Relaxed structures: amorphous Hf82La13Sr5 oxide

A learned potential made each cell by melting and quenching, and DFT then relaxed it at 0 K.

A cell of the glass, with its volume free (Hf28La4O64Sr2), relaxed in r2SCAN+rVV10:
98
Lattice="10.8266 0 0 0 10.8266 0 0 0 10.8266" pbc="T T T"
Hf 3.361 0.415 0.116
Hf 0.845 3.416 0.088
Hf 0.565 6.842 0.163
O 9.45 7.453 0.333
Hf 8.455 5.529 0.448
O 8.286 1.294 0.458
La 6.448 8.703 0.484
O 3.613 9.058 0.464
Hf 9.712 9.563 0.731
O 5.416 0.002 0.837
O 10.491 5.075 0.802
Sr 3.807 5.783 0.87
O 0.662 8.719 1.06
O 10.694 2.276 1.506
O 2.299 3.946 1.516
O 4.134 1.798 1.551
O 1.977 0.062 1.662
O 7.108 6.415 1.672
O 1.769 6.714 1.866
O 8.125 9.073 1.876
O 7.975 3.975 1.96
Hf 2.428 8.845 2.09
Hf 8.753 2.167 2.237
O 5.169 4.406 2.297
O 9.723 10.789 2.496
Hf 5.173 0.494 2.889
Hf 0.673 1.075 2.907
Hf 3.617 3.259 2.881
O 7.159 1.061 2.981
O 3.818 7.556 2.982
Hf 6.774 5.244 3.325
O 6.039 9.548 3.441
Hf 8.057 10.027 3.649
O 2.09 2.152 3.658
O 3.428 10.042 3.726
Hf 2.276 6.338 3.868
O 9.766 2.19 3.964
O 1.251 8.409 3.992
O 4.806 1.951 4.211
O 3.239 4.673 4.407
O 8.265 5.78 4.551
O 8.859 8.385 4.558
O 5.795 6.701 4.657
Hf 4.704 8.506 4.728
O 0.401 0.326 4.835
O 5.818 4.234 4.99
O 0.717 5.932 5.048
Hf 10.527 7.611 5.273
Hf 1.917 9.933 5.345
O 3.294 7.051 5.486
O 8.14 10.809 5.577
Hf 9.472 1.513 5.847
Sr 1.751 2.917 5.794
Hf 7.545 7.195 5.848
O 6.244 8.792 5.981
Hf 5.75 2.549 6.078
Hf 4.531 5.457 6.084
O 7.776 2.592 6.301
O 3.664 9.485 6.3
O 5.632 0.542 6.514
O 0.773 8.763 6.599
O 10.429 3.058 6.705
O 9.629 6.702 6.858
O 1.906 0.38 6.994
O 3.75 2.165 6.984
O 2.88 4.604 7.103
O 6.931 5.897 7.227
O 8.206 8.61 7.371
Hf 7.039 10.24 7.407
Hf 3.935 0.247 7.624
O 5.325 3.984 7.588
O 9.977 0.399 7.657
La 8.908 4.334 7.707
La 1.344 6.148 7.795
O 4.423 6.694 7.853
Hf 0.732 10.159 8.395
O 5.359 9.602 8.607
O 7.378 1.07 8.674
Hf 3.415 3.324 8.769
Hf 9.104 7.701 8.882
Hf 5.945 5.6 8.997
O 0.162 8.382 9.13
O 2.725 10.05 9.129
O 10.203 5.905 9.225
Hf 3.891 8.191 9.178
O 4.443 1.418 9.367
Hf 9.224 1.144 9.489
O 1.83 4.481 9.469
O 10.045 2.927 9.59
O 7.533 6.748 9.737
O 2.274 7.095 9.78
O 7.433 4.293 9.892
O 8.44 9.524 9.915
O 4.683 4.238 10.012
O 2.188 2.005 10.145
O 10.771 0.021 10.182
O 5.115 7.064 10.245
La 6.191 2.297 10.665

A cell of the glass, with its volume free (Hf28La4O64Sr2), relaxed in r2SCAN+rVV10:
98
Lattice="10.8281 0 0 0 10.8281 0 0 0 10.8281" pbc="T T T"
Hf 9.275 6.78 0.045
O 7.071 1.956 0.087
O 4.285 8.093 0.22
O 1.341 8.823 0.214
La 7.625 9.953 0.221
O 10.82 5.674 0.714
O 4.986 4.144 0.968
O 8.064 5.115 1.143
Hf 5.383 2.054 1.261
La 5.96 6.575 1.45
Hf 0.031 9.89 1.389
O 9.552 8.126 1.57
Hf 2.829 8.316 1.577
O 1.199 3.54 1.694
O 8.909 2.605 1.921
Hf 3.11 4.191 1.864
O 6.148 0.354 2.078
O 2.454 6.241 2.121
O 0.805 0.773 2.155
O 3.567 2.208 2.195
O 6.929 8.607 2.355
O 3.539 10.098 2.363
O 9.07 10.55 2.402
Hf 0.295 6.338 2.75
O 1.119 8.46 2.819
Hf 10.731 2.588 2.894
O 6.541 2.802 2.963
O 4.381 7.755 2.955
Hf 8.08 4.245 3.13
Hf 7.817 1.145 3.203
Hf 2.557 0.834 3.341
O 10.106 4.594 3.281
Hf 5.442 9.61 3.343
O 7.028 5.933 3.398
O 3.953 4.566 3.637
Hf 8.675 8.828 3.657
O 9.984 7.333 4.082
Hf 3.393 6.39 4.233
O 7.289 10.439 4.309
O 1.156 2.121 4.446
O 9.117 2.2 4.406
O 1.36 6.239 4.461
O 1.816 10.266 4.625
O 4.051 0.899 4.685
O 7.601 8.047 5.086
O 10.108 9.761 5.107
O 7.639 4.285 5.176
Hf 0.889 8.24 5.164
O 5.083 6.68 5.299
O 5.104 9.382 5.253
Sr 5.042 3.205 5.459
Hf 6.987 6.218 5.486
O 2.942 7.925 5.601
Hf 3.484 10.209 5.992
Hf 0.476 0.265 6.144
O 3.099 5.174 6.273
O 6.936 1.825 6.36
Hf 8.621 2.916 6.381
O 9.991 4.522 6.546
La 1.39 3.645 6.728
Sr 7.107 9.697 6.68
O 2.246 1.221 6.823
O 1.644 9.54 6.818
O 10.262 1.814 6.956
O 0.296 7.505 6.968
O 5.931 5.308 7.081
Hf 4.087 6.665 7.163
O 8.095 6.697 7.271
O 4.489 10.732 7.702
Hf 9.999 6.103 7.786
O 4.095 2.959 7.984
O 5.643 8.001 8.016
O 10.811 10.48 8.122
O 2.877 7.85 8.387
O 8.395 2.738 8.498
La 6.283 1.511 8.603
Hf 2.965 1.28 8.74
O 0.722 5.052 8.656
Hf 6.751 6.173 8.727
Hf 1.091 8.819 8.721
O 8.132 0.065 8.776
Hf 9.799 1.148 9.017
O 4.613 5.974 9.118
O 1.399 2.413 9.158
Hf 4.377 9.092 9.287
O 8.776 5.369 9.413
O 10.254 7.653 9.385
O 2.608 10.249 9.401
O 6.469 4.26 9.611
Hf 4.433 4.091 9.654
O 5.708 10.353 10.035
O 4.332 1.96 10.289
O 10.053 2.789 10.405
Hf 0.801 4.061 10.37
O 7.312 7.426 10.427
Hf 8.22 3.581 10.579
O 2.735 4.491 10.655
O 9.986 10.73 10.676

A cell of the glass, with its volume free (Hf28La6O66Sr), relaxed in r2SCAN+rVV10:
101
Lattice="11.1428 0 0 0 11.1428 0 0 0 11.1428" pbc="T T T"
O 0.808 6.549 0.036
O 7.344 3.707 0.122
O 3.004 1.675 0.231
Hf 8.518 5.367 0.189
O 2.29 4.405 0.262
O 5.603 10.229 0.349
La 0.672 2.339 0.376
Hf 4.137 3.264 0.358
O 10.203 4.498 0.638
O 8.897 7.298 0.599
O 3.31 7.508 0.55
La 2.275 9.953 1.115
Hf 7.873 2.066 1.204
O 5.901 7.604 1.257
Hf 10.032 10.75 1.328
O 0.132 8.977 1.465
O 9.79 1.73 1.703
O 5.781 1.777 1.666
Hf 0.746 5.391 1.776
O 7.942 0.102 1.906
O 0.794 0.414 1.867
O 7.703 5.633 1.969
Hf 7.649 7.704 2.24
Hf 5.754 10.883 2.197
O 4.397 3.864 2.257
La 4.325 6.232 2.564
O 0.661 3.61 2.701
O 9.101 9.051 2.67
O 3.973 10.189 2.792
O 7.729 3.036 3.022
O 2.162 5.962 2.983
O 10.667 6.464 3.088
O 6.631 9.365 3.19
Hf 5.779 3.07 3.478
Hf 10.973 8.459 3.558
La 11.039 1.682 3.821
O 1.813 8.866 3.789
La 8.892 4.906 3.881
Hf 8.152 10.501 4.01
O 10.324 10.484 3.987
O 6.341 0.695 4.143
O 5.955 5.017 4.098
O 7.811 7.088 4.167
O 4.769 7.65 4.589
Hf 3.552 9.287 4.636
O 8.96 1.017 5.085
Sr 1.091 4.783 5.116
O 5.01 2.766 5.291
O 10.185 3.371 5.335
O 3.724 0.082 5.379
Hf 6.449 6.438 5.438
O 10.537 8.434 5.535
O 0.693 0.607 5.757
O 3.346 5.298 5.765
O 8.082 9.863 5.88
O 7.82 4.832 6.014
Hf 5.666 0.861 6.089
Hf 10.274 10.486 6.233
O 2.196 2.94 6.507
Hf 8.958 2.361 6.593
O 10.493 5.968 6.637
O 3.062 8.748 6.59
Hf 2.425 0.964 6.654
Hf 4.046 3.709 6.908
O 7.764 7.202 7.029
O 5.284 6.736 7.112
Hf 3.298 6.8 7.057
O 5.651 10.25 7.096
O 7.076 1.841 7.289
O 4.324 1.706 7.448
O 0.648 9.646 7.367
Hf 10.828 7.801 7.494
Hf 8.821 5.572 7.646
O 9.813 0.872 7.653
Hf 7.245 9.112 7.714
O 5.81 4.182 7.964
O 9.37 9.395 8.015
O 1.519 7.154 8.131
O 8.979 3.596 8.26
O 2.531 0.122 8.406
O 3.392 5.117 8.416
Hf 2.275 9.286 8.594
Hf 5.551 5.95 8.986
O 9.878 6.901 9.112
O 3.808 7.491 9.127
O 7.228 10.501 9.13
Hf 7.143 3.158 9.238
La 4.935 0.383 9.426
O 7.517 5.364 9.426
O 6.337 7.89 9.366
Hf 9.13 11.106 9.407
O 5.319 2.571 10.014
O 0.907 9.077 10.002
O 3.544 9.784 10.18
O 8.058 1.539 10.256
Hf 2.631 6.157 10.293
O 10.632 0.585 10.658
O 4.632 5.356 10.722
Hf 10.537 8.024 10.784
Hf 5.005 8.412 10.808
O 9.308 9.682 10.888

A cell of the glass, with its volume free (Hf29La4O66Sr2), relaxed in r2SCAN+rVV10:
101
Lattice="11.0068 0 0 0 11.0068 0 0 0 11.0068" pbc="T T T"
O 0.309 4.632 0.283
O 2.469 6.625 0.268
O 5.457 10.697 0.461
O 8.485 6.374 0.593
O 5.148 6.263 0.739
O 10.787 10.244 0.841
O 2.968 4.15 0.865
O 5.631 2.794 1.098
La 8.567 1.773 1.21
O 3.352 1.18 1.323
O 8.043 9.825 1.338
Hf 6.378 4.76 1.432
Hf 3.847 7.798 1.38
O 0.366 1.984 1.545
O 8.381 4.092 1.527
Hf 7.293 7.846 1.484
O 2.983 9.65 1.491
Hf 1.423 0.235 1.682
Hf 1.426 5.234 1.901
Hf 3.914 2.898 2.211
O 0.08 6.672 2.205
O 5.538 8.454 2.368
Hf 9.29 5.713 2.56
Hf 9.768 9.728 2.572
O 7.135 6.144 2.736
O 2.949 6.592 2.78
O 8.911 7.888 2.832
O 10.827 4.26 2.925
O 9.68 0.746 3.028
O 7.156 1.058 3.01
O 5.059 4.52 3.006
La 5.249 10.841 2.971
O 0.741 9.848 3.222
O 2.48 3.977 3.408
O 1.726 1.267 3.606
Hf 10.909 2.358 3.595
O 4.262 1.94 4.005
Hf 3.806 5.553 4.312
O 9.171 5.691 4.524
O 9.048 2.694 4.597
Sr 0.051 7.239 4.62
O 9.042 9.886 4.599
Hf 8.213 0.72 4.716
Hf 1.634 10.631 4.925
O 3.492 9.797 5.028
Hf 2.73 2.661 5.087
Sr 7.229 7.235 5.067
O 6.389 10.972 5.247
O 2.117 6.305 5.339
O 4.666 7.046 5.275
O 10.856 0.61 5.418
O 0.704 3.161 5.387
O 1.05 8.967 5.85
Hf 9.23 4.235 5.924
O 3.445 4.283 6.005
Hf 3.053 8.064 6.128
O 9.342 7.93 6.23
O 2.458 1.073 6.278
O 7.38 4.774 6.344
Hf 10.02 9.853 6.601
O 10.662 5.554 6.89
La 4.918 0.024 6.951
O 8.692 0.35 6.995
Hf 0.394 1.739 7.128
Hf 1.693 5.139 7.107
O 9.617 2.813 7.304
O 4.279 8.83 7.511
O 1.998 7.188 7.679
O 0.555 10.736 7.671
O 1.513 3.239 7.843
O 7.219 7.131 7.854
Hf 9.324 7.051 8.001
Hf 6.681 4.931 8.231
O 6.671 2.793 8.301
O 10.018 8.894 8.511
O 4.964 6.067 8.638
O 6.403 9.941 8.589
Hf 8.656 1.68 8.755
O 8.564 5.222 8.778
Hf 5.638 8.057 8.847
O 10.812 1.491 9.116
O 2.22 5.307 9.128
O 4.348 0.772 9.24
O 3.842 3.378 9.589
O 10.563 6.551 9.613
Hf 1.425 7.214 9.623
Hf 0.064 10.468 9.681
O 1.669 9.143 9.84
O 9.04 10.927 9.867
Hf 5.499 2.355 9.986
La 1.514 2.854 10.226
O 9.141 3.036 10.203
Hf 3.947 5.245 10.25
O 7.192 1.305 10.308
O 6.168 4.438 10.288
O 4.222 8.486 10.353
Hf 7.172 10.244 10.437
O 6.896 8.214 10.514
O 1.727 0.465 10.607
Hf 9.476 4.96 10.563
Hf 3.584 10.459 10.613

A cell of the glass, with its volume free (Hf28La4O64Sr2), relaxed in r2SCAN+rVV10:
98
Lattice="10.9501 0 0 0 10.9501 0 0 0 10.9501" pbc="T T T"
Hf 6.714 4.94 0.073
O 8.022 8.794 0.101
O 1.006 8.869 0.232
O 2.819 5.19 0.367
La 3.275 7.492 0.403
O 10.769 4.406 0.525
O 8.301 6.135 0.455
O 5.236 6.124 0.723
Hf 3.516 0.904 0.758
O 1.27 1.567 0.953
Hf 1.595 3.59 1.183
O 3.575 2.861 1.309
Hf 10.143 6.15 1.289
Sr 7.354 1.713 1.473
O 6.466 10.201 1.5
O 9.809 10.313 1.837
Hf 4.26 4.784 1.895
O 1.03 6.866 1.913
O 6.227 4.004 1.957
Hf 0.44 8.914 2.148
Hf 8.075 9.15 2.162
O 3.93 10.624 2.185
Hf 0.004 0.982 2.499
O 9.614 7.777 2.51
O 3.86 6.923 2.719
O 1.357 10.567 2.832
O 2.236 4.704 2.852
O 9.45 5.163 2.95
O 9.122 1.867 3.048
O 0.527 2.926 3.069
O 7.079 7.593 3.158
O 5.826 1.677 3.33
Hf 5.467 10.658 3.457
O 7.598 10.44 3.688
Hf 2.123 6.561 3.779
O 4.553 4.713 3.907
O 1.307 8.34 3.958
Hf 9.778 3.509 4.082
Hf 6.087 3.429 4.24
Hf 8.513 6.521 4.192
Hf 5.358 6.908 4.247
O 5.142 8.926 4.499
O 10.462 0.259 4.575
O 6.857 5.346 4.631
O 2.843 1.284 5.049
Hf 8.602 0.649 5.056
O 8.046 2.731 5.113
La 2.183 3.452 5.102
O 3.572 6.741 5.308
O 9.544 7.691 5.332
La 1.526 10.234 5.312
O 5.402 0.174 5.545
O 1.187 5.886 5.538
O 9.311 5.074 5.577
O 10.79 3.011 5.725
O 5.058 3.072 5.894
O 6.373 7.326 6.083
O 7.888 10.046 6.288
Hf 5.932 9.304 6.488
Hf 4.137 1.341 6.659
Hf 10.475 6.591 6.678
O 9.171 1.13 7.035
O 0.994 8.241 6.992
Hf 9.199 3.328 7.091
Hf 2.664 7 7.127
O 4.099 8.511 7.16
O 2.544 2.97 7.325
La 6.102 5.274 7.259
O 2.635 0.013 7.364
O 7.289 3.233 7.762
O 3.825 5.516 7.923
O 9.448 5.317 8.07
O 9.619 8.023 8.139
Hf 8.779 10.34 8.099
O 5.354 10.669 8.086
O 1.072 5.954 8.226
O 4.503 2.153 8.516
O 10.296 3.016 8.708
O 7.254 8.937 8.663
Hf 3.635 9.808 8.73
Sr 1.031 1.318 8.849
Hf 3.411 3.843 8.946
O 10.641 10.241 8.902
O 2.488 8.074 9.09
O 6.903 6.099 9.226
Hf 0.473 8.417 9.224
Hf 6.411 2.227 9.294
O 7.707 0.507 9.445
Hf 0.006 4.741 9.416
Hf 8.346 7.35 9.615
O 5.315 4.019 9.777
O 1.675 3.481 9.916
O 2.763 0.069 10.102
O 10.429 6.825 10.255
O 4.763 9.007 10.283
Hf 6.432 10.032 10.344
O 7.604 3.161 10.604
O 5.432 0.979 10.809

A cell of the glass, with its volume free (Hf28La4O64Sr2), relaxed in r2SCAN+rVV10:
98
Lattice="10.7938 0 0 0 10.7938 0 0 0 10.7938" pbc="T T T"
O 8.803 1.816 0.224
O 5.973 10.783 0.211
O 9.126 4.459 0.356
O 10.41 6.894 0.443
O 4.911 7.248 0.502
Hf 2.116 1.681 0.721
O 10.281 9.852 0.944
O 2.481 10.342 0.899
O 3.026 3.533 1.028
Hf 3.749 5.557 0.959
Hf 7.196 4.009 1.131
O 1.859 6.166 1.21
O 0.219 2.822 1.371
Hf 0.097 4.94 1.425
Hf 6.737 7.584 1.407
Hf 9.759 0.93 1.688
O 5.361 4.596 1.667
O 7.879 6.016 1.803
O 3.99 1.325 1.861
Hf 10.248 8.2 2.147
O 7.99 0.132 2.203
Hf 5.787 0.353 2.155
O 6.396 2.351 2.314
O 1.015 0.886 2.428
O 6.209 9.192 2.578
Hf 4.284 3.113 2.712
O 8.4 8.097 2.933
O 1.432 8.255 2.916
Hf 2.209 10.097 2.921
O 10.418 6.362 3.042
O 1.053 4.427 3.137
O 3.481 5.191 3.18
O 7.905 4.252 3.338
O 5.937 6.757 3.384
O 9.437 1.998 3.473
O 4.114 10.092 3.459
Hf 0.806 2.566 3.667
Hf 1.744 6.312 3.724
O 10.115 9.714 3.743
Hf 7.956 6.205 3.913
O 2.779 2.502 3.978
Hf 8.069 9.977 3.993
Hf 7.483 2.496 4.18
O 6.498 0.622 4.283
Hf 5.173 8.525 4.278
O 5.398 3.419 4.477
O 3.579 7.247 4.678
Hf 4.766 5.337 4.831
O 1.679 10.758 4.825
O 7.097 8.606 5.089
O 0.963 5.688 5.423
O 6.593 5.784 5.508
O 8.934 0.39 5.609
O 0.314 2.935 5.566
Sr 4.043 0.856 5.698
Hf 0.012 9.967 5.672
O 9.035 6.026 5.77
O 1.032 8.226 5.936
O 8.042 3.187 6.04
O 4.787 9.307 6.071
O 3.491 5.018 6.278
Hf 9.623 2.01 6.739
Hf 1.676 4.197 6.679
Hf 10.513 6.914 6.771
O 9.531 8.717 6.795
La 3.078 8.059 7.046
Hf 7.663 5.039 7.104
O 2.84 2.534 7.172
O 0.09 0.39 7.35
La 6.969 9.182 7.395
O 2.703 10.391 7.803
O 5.844 4.854 7.91
O 1.333 5.843 7.856
O 0.381 2.991 8.007
O 5.806 0.755 8.269
Hf 1.747 1.282 8.279
O 7.483 6.844 8.258
O 8.72 2.081 8.492
O 5.038 8.161 8.525
O 9.087 4.745 8.554
O 10.295 7.222 8.831
Sr 4.594 3.106 8.896
O 8.227 10.26 9.02
Hf 5.54 6.362 9.213
O 2.152 8.191 9.413
La 10.263 9.614 9.391
Hf 7.161 1.087 9.67
O 3.673 5.496 9.722
O 3.12 1.429 9.793
Hf 10.02 3.089 9.791
Hf 1.261 6.481 9.798
La 3.955 9.898 9.916
Hf 8.72 6.308 9.996
O 0.561 1.311 10.056
O 0.701 4.538 10.252
O 6.498 2.896 10.362
O 6.834 5.568 10.481
O 7.959 8.063 10.723
